Relaxed structures: Im-3m W(100) on Fm-3m NaF(100)

5 cells of W(100) on 5 of NaF(100), with [021] along [01-3]; the film is strained by +1.8% and +1.8% in the plane and −1.2% along its normal. The learned potential PET-MAD placed the film on the substrate, for up to three pairs of terminations. DFT then relaxed up to 6 Å on each side of the interface, with the rest of the substrate held and the rest of the film rigid, and the same atoms of each slab alone.

The interface (F40Na40W40), relaxed in r2SCAN+rVV10:
120
Lattice="3.2144 6.4288 0 -6.4288 3.2144 0 0 0 43.2" pbc="T T F"
Na -1.607 1.605 6.947
F -6.427 3.213 6.911
F -3.212 3.213 6.911
F 0.002 3.213 6.911
Na -4.821 4.819 6.947
Na -1.607 4.819 6.947
Na 1.608 4.819 6.947
F -3.212 6.427 6.911
F 0.002 6.427 6.911
Na -1.607 8.033 6.947
F -1.6 1.611 9.227
Na -6.423 3.217 9.222
Na -3.209 3.217 9.222
Na 0.006 3.217 9.222
F -4.814 4.825 9.227
F -1.6 4.825 9.227
F 1.615 4.825 9.227
Na -3.209 6.432 9.222
Na 0.006 6.432 9.222
F -1.6 8.04 9.227
F 0 0 11.516
Na -1.607 1.607 11.516
F -3.214 3.214 11.516
F 0 3.214 11.516
Na -4.822 4.822 11.516
Na -1.607 4.822 11.516
Na 1.607 4.822 11.516
F -3.214 6.429 11.516
F 0 6.429 11.516
Na -1.607 8.036 11.516
Na 0 0 13.789
F -1.607 1.607 13.789
Na -3.214 3.214 13.789
Na 0 3.214 13.789
F -4.822 4.822 13.789
F -1.607 4.822 13.789
F 1.607 4.822 13.789
Na -3.214 6.429 13.789
Na 0 6.429 13.789
F -1.607 8.036 13.789
F 0 0 16.062
Na -1.607 1.607 16.062
F -3.214 3.214 16.062
F 0 3.214 16.062
Na -4.822 4.822 16.062
Na -1.607 4.822 16.062
Na 1.607 4.822 16.062
F -3.214 6.429 16.062
F 0 6.429 16.062
Na -1.607 8.036 16.062
Na -3.206 3.201 18.346
F -4.819 4.814 18.345
F -1.596 4.812 18.341
F 1.613 4.803 18.349
Na -3.206 6.417 18.35
F -1.591 8.016 18.345
Na -3.205 9.626 18.346
F -1.597 1.594 18.356
Na 0.005 3.203 18.368
Na 0.016 6.413 18.366
Na -1.585 1.571 20.645
F -3.158 3.199 20.62
Na -4.819 4.775 20.619
Na -1.62 4.801 20.596
Na 1.663 4.791 20.623
Na -1.576 8.027 20.622
F -3.223 9.601 20.617
F 0.018 3.263 20.726
F 0.016 6.325 20.715
F -3.197 6.399 20.651
F -1.584 1.544 22.815
F -4.717 4.793 22.761
F -1.642 7.973 22.766
Na -3.216 3.101 23.05
Na 0.064 3.106 23.069
Na -6.345 3.237 23.115
Na -3.175 6.374 23.063
Na -0.016 6.449 23.073
F 1.758 4.711 23.671
F -1.628 4.847 23.681
W 2.13 4.541 25.868
W -1.941 5.003 25.878
W -0.141 2.218 26.019
W -4.643 3.283 26.021
W 0.548 7.376 25.992
W -4.282 5.499 27.334
W -1.801 7.328 27.287
W -2.376 2.95 27.42
W 0.135 4.802 27.377
W 2.693 6.618 27.408
W -0.154 2.533 28.986
W -4.658 3.182 28.989
W -2.096 5.146 29.003
W 0.464 7.049 28.979
W -4.019 7.669 28.993
W -0.492 0.284 30.511
W -2.41 2.872 30.514
W 0.156 4.792 30.52
W -4.337 5.432 30.504
W -1.775 7.369 30.504
W -0.164 2.545 32.109
W -4.664 3.188 32.109
W -2.092 5.116 32.109
W 0.479 7.045 32.109
W -4.021 7.688 32.109
W -0.485 0.295 33.626
W -2.413 2.866 33.626
W 0.158 4.795 33.626
W -4.342 5.438 33.626
W -1.771 7.367 33.626
W -0.161 2.545 35.269
W -4.661 3.188 35.269
W -2.09 5.117 35.269
W 0.482 7.045 35.269
W -4.018 7.688 35.269
W -0.479 0.293 36.618
W -2.407 2.865 36.618
W 0.164 4.794 36.618
W -4.336 5.436 36.618
W -1.764 7.365 36.618

The strained slab of Im-3m W(100) alone (W40), relaxed in r2SCAN+rVV10:
40
Lattice="3.2144 6.4288 0 -6.4288 3.2144 0 0 0 24" pbc="T T F"
W 0.019 3.071 6.691
W -4.482 3.714 6.691
W -1.91 5.643 6.691
W 0.661 7.572 6.691
W -3.839 8.214 6.691
W -0.305 0.823 8.032
W -2.233 3.394 8.032
W 0.338 5.323 8.032
W -4.162 5.966 8.032
W -1.591 7.894 8.032
W 0.016 3.073 9.678
W -4.484 3.715 9.678
W -1.913 5.644 9.678
W 0.659 7.573 9.678
W -3.841 8.216 9.678
W -0.305 0.822 11.191
W -2.234 3.394 11.191
W 0.338 5.322 11.191
W -4.163 5.965 11.191
W -1.591 7.894 11.191
W 0.016 3.073 12.794
W -4.484 3.716 12.794
W -1.913 5.644 12.794
W 0.659 7.573 12.794
W -3.841 8.216 12.794
W -0.305 0.823 14.31
W -2.234 3.394 14.31
W 0.338 5.323 14.31
W -4.162 5.966 14.31
W -1.591 7.895 14.31
W 0.019 3.073 15.954
W -4.482 3.716 15.954
W -1.91 5.645 15.954
W 0.661 7.574 15.954
W -3.839 8.216 15.954
W -0.299 0.822 17.303
W -2.228 3.393 17.303
W 0.344 5.322 17.303
W -4.156 5.965 17.303
W -1.585 7.893 17.303
